Relaxed point defects in Cu9AgBe5Si5Te20 (I-4)

Each is one defect in a periodic cell, named by the atoms that it adds and removes. Nearby atoms may have rearranged, and its site needn't be the most stable one. Unless it was free, the lattice is the bulk crystal's, which may come from another functional.

One interstitial H atom (Ag2Be10Cu18HSi10Te40, charge +1), loosely relaxed in r2SCAN+rVV10:
81
Lattice="0 0 11.5111 13.1718 0 0 0 13.1718 0" pbc="T T T"
Si 11.831 3.921 0.005
Cu 2.673 5.255 0.034
Cu 10.531 7.922 0.039
Si 1.353 9.239 0.028
Te 2.037 0.573 1.422
Te 5.89 2.14 1.412
Te 7.314 11.013 1.388
Te 9.896 3.215 1.497
Te 0.632 4.658 1.48
Te 4.66 5.905 1.505
Te 8.542 7.266 1.504
Te 12.567 8.493 1.488
Te 3.286 9.959 1.52
Te 11.179 12.527 1.472
Be 10.55 1.283 2.794
Cu 1.326 2.626 2.82
Be 5.29 3.988 2.867
Cu 9.229 5.248 2.889
Be 0.026 6.587 2.888
Cu 3.967 7.922 2.893
Be 7.918 9.182 2.871
Cu 11.842 10.505 2.871
Be 2.637 11.859 2.892
Ag 6.625 13.158 2.877
H 0.917 1.418 3.675
Te 11.257 5.984 4.247
Te 9.806 9.863 4.249
Te 0.691 11.225 4.242
Te 12.384 1.924 4.338
Te 3.39 3.324 4.257
Te 7.204 4.591 4.27
Te 1.937 7.224 4.261
Te 5.995 8.595 4.273
Te 8.772 0.724 4.362
Te 4.471 12.462 4.356
Si 2.663 5.271 5.736
Si 10.526 7.927 5.737
Cu 1.341 9.238 5.73
Cu 3.949 1.338 5.78
Si 7.929 2.661 5.77
Cu 11.848 4.02 5.757
Cu 6.611 6.597 5.756
Si 5.26 10.514 5.781
Cu 9.232 11.827 5.783
Si 0.005 13.084 5.843
Te 5.976 1.924 7.243
Te 0.74 4.442 7.166
Te 4.602 5.981 7.227
Te 8.611 7.19 7.245
Te 12.465 8.723 7.155
Te 7.219 11.245 7.248
Te 1.967 0.684 7.268
Te 9.878 3.365 7.258
Te 3.318 9.795 7.262
Te 11.203 12.457 7.297
Be 6.61 0.001 8.625
Be 1.334 2.597 8.639
Cu 5.254 3.952 8.61
Be 9.212 5.271 8.642
Ag 0.021 6.595 8.646
Be 4.005 7.898 8.635
Cu 7.929 9.218 8.622
Cu 2.67 11.836 8.646
Cu 10.543 1.335 8.652
Be 11.878 10.541 8.651
Te 8.518 0.632 10.019
Te 12.579 1.995 10.027
Te 3.227 3.293 9.996
Te 7.278 4.638 9.994
Te 5.913 8.535 10.002
Te 9.969 9.88 10.004
Te 0.635 11.163 10.018
Te 4.69 12.549 10.021
Te 11.047 5.875 10.113
Te 2.168 7.311 10.12
Si 3.985 1.36 11.458
Cu 7.92 2.655 11.473
Si 6.602 6.585 11.503
Cu 5.247 10.516 11.481
Si 9.239 11.825 11.47
Cu 13.163 13.153 11.5

One interstitial H atom (Ag2Be10Cu18HSi10Te40, charge -1), loosely relaxed in r2SCAN+rVV10:
81
Lattice="0 0 11.5111 13.1718 0 0 0 13.1718 0" pbc="T T T"
Cu 0.005 0.05 0.027
Si 11.827 3.946 0.021
Cu 2.614 5.221 0.047
Cu 10.551 7.926 0.04
Si 1.328 9.265 0.039
Te 5.879 2.119 1.414
Te 7.304 11.061 1.403
Te 2.024 0.605 1.506
Te 9.899 3.22 1.512
Te 0.601 4.66 1.515
Te 4.624 5.875 1.491
Te 8.544 7.262 1.477
Te 12.551 8.521 1.517
Te 3.263 10 1.508
Te 11.167 12.585 1.488
Cu 3.899 7.921 2.813
Be 7.908 9.185 2.825
Be 10.571 1.325 2.894
Cu 1.344 2.634 2.877
Be 5.282 3.968 2.87
Cu 9.222 5.253 2.889
Be 0.003 6.596 2.895
Cu 11.822 10.553 2.877
Be 2.694 11.895 2.974
Ag 6.463 13.136 2.974
Te 5.981 8.535 4.122
Te 9.779 9.868 4.234
Te 0.679 11.26 4.235
Te 8.717 0.711 4.334
Te 12.485 1.963 4.258
Te 3.39 3.291 4.256
Te 7.201 4.567 4.27
Te 11.238 5.983 4.273
Te 1.92 7.228 4.262
Te 4.48 12.24 4.523
Cu 3.971 1.245 5.726
Cu 11.832 3.956 5.728
Si 2.659 5.249 5.719
Cu 6.576 6.599 5.684
Si 10.483 7.938 5.739
Cu 1.288 9.261 5.703
Si 0.006 0.012 5.764
Si 7.923 2.638 5.771
Cu 9.262 11.85 5.769
Si 5.433 10.004 6.159
H 5.881 8.856 6.978
Te 12.427 8.748 7.148
Te 1.956 0.709 7.25
Te 5.951 1.942 7.232
Te 0.721 4.458 7.151
Te 4.568 6.021 7.22
Te 8.547 7.225 7.238
Te 9.854 3.392 7.26
Te 3.174 9.814 7.327
Te 7.301 11.344 7.316
Te 11.23 12.504 7.261
Be 6.6 0.058 8.647
Cu 10.543 1.356 8.64
Be 1.323 2.614 8.619
Cu 5.245 3.98 8.592
Be 9.171 5.295 8.628
Ag 0.012 6.612 8.628
Be 11.866 10.592 8.638
Be 3.91 7.934 8.656
Cu 7.962 9.281 8.673
Cu 2.606 11.888 8.682
Te 8.523 0.668 10.03
Te 12.57 2.027 10.026
Te 3.216 3.289 9.991
Te 7.258 4.655 10.003
Te 5.889 8.557 9.996
Te 10.001 9.915 10.046
Te 4.667 12.574 10.02
Te 11.028 5.883 10.097
Te 0.589 11.207 10.056
Te 2.123 7.296 10.167
Si 3.93 1.349 11.496
Cu 7.918 2.679 11.493
Si 6.566 6.606 11.503
Cu 5.248 10.544 11.482
Si 9.234 11.862 11.494

One interstitial H atom (Ag2Be10Cu18HSi10Te40, atomic moments summing to 0.6 μB), relaxed in r2SCAN+rVV10:
81
Lattice="0 0 11.5111 13.1718 0 0 0 13.1718 0" pbc="T T T"
Si 11.851 3.914 0.038
Cu 2.69 5.192 0.026
Cu 0.017 13.127 0.02
Cu 10.558 7.919 0.052
Si 1.402 9.177 0.1
Te 5.894 2.102 1.413
Te 7.336 10.994 1.417
Te 2.006 0.625 1.497
Te 9.915 3.168 1.515
Te 0.646 4.663 1.492
Te 4.705 5.825 1.494
Te 8.564 7.237 1.511
Te 12.578 8.473 1.53
Te 3.339 10.133 1.469
Te 11.187 12.522 1.505
H 2.45 7.593 1.681
Cu 3.683 7.887 2.652
Be 10.597 1.279 2.897
Cu 1.344 2.651 2.879
Be 5.312 3.932 2.906
Cu 9.241 5.211 2.885
Be 0.006 6.551 2.917
Be 7.868 9.119 2.883
Cu 11.821 10.483 2.897
Be 2.6 11.917 2.931
Ag 6.604 13.132 2.901
Te 5.848 8.535 4.188
Te 12.51 1.923 4.259
Te 3.386 3.296 4.268
Te 7.218 4.567 4.285
Te 11.251 5.92 4.286
Te 9.77 9.81 4.258
Te 0.684 11.202 4.264
Te 8.753 0.691 4.373
Te 1.889 7.161 4.359
Te 4.453 12.46 4.389
Cu 11.839 3.898 5.74
Cu 6.54 6.593 5.727
Si 10.52 7.885 5.746
Cu 3.937 1.337 5.819
Si 7.943 2.63 5.787
Si 2.662 5.207 5.792
Cu 1.34 9.229 5.758
Si 5.231 10.472 5.765
Cu 9.253 11.796 5.792
Si 0.004 13.145 5.775
Te 0.716 4.391 7.189
Te 8.569 7.163 7.223
Te 12.455 8.699 7.172
Te 7.212 11.199 7.226
Te 1.952 0.645 7.281
Te 5.99 1.888 7.252
Te 9.874 3.346 7.283
Te 4.597 5.943 7.273
Te 3.317 9.768 7.289
Te 11.234 12.456 7.281
Cu 5.266 3.899 8.633
Be 9.204 5.253 8.639
Cu 7.943 9.196 8.624
Be 6.614 13.134 8.62
Cu 10.56 1.314 8.663
Be 1.327 2.552 8.653
Ag 0.032 6.563 8.659
Be 4.015 7.876 8.659
Be 11.888 10.543 8.656
Cu 2.625 11.799 8.672
Te 8.526 0.59 10.017
Te 3.233 3.226 10.003
Te 7.293 4.594 10.002
Te 5.934 8.508 10.02
Te 9.978 9.871 10.012
Te 4.679 12.542 9.995
Te 12.583 1.971 10.059
Te 11.041 5.858 10.124
Te 2.187 7.268 10.138
Te 0.626 11.107 10.074
Cu 5.331 10.547 11.44
Si 3.955 1.304 11.502
Cu 7.944 2.61 11.484
Si 6.633 6.543 11.506
Si 9.262 11.807 11.499
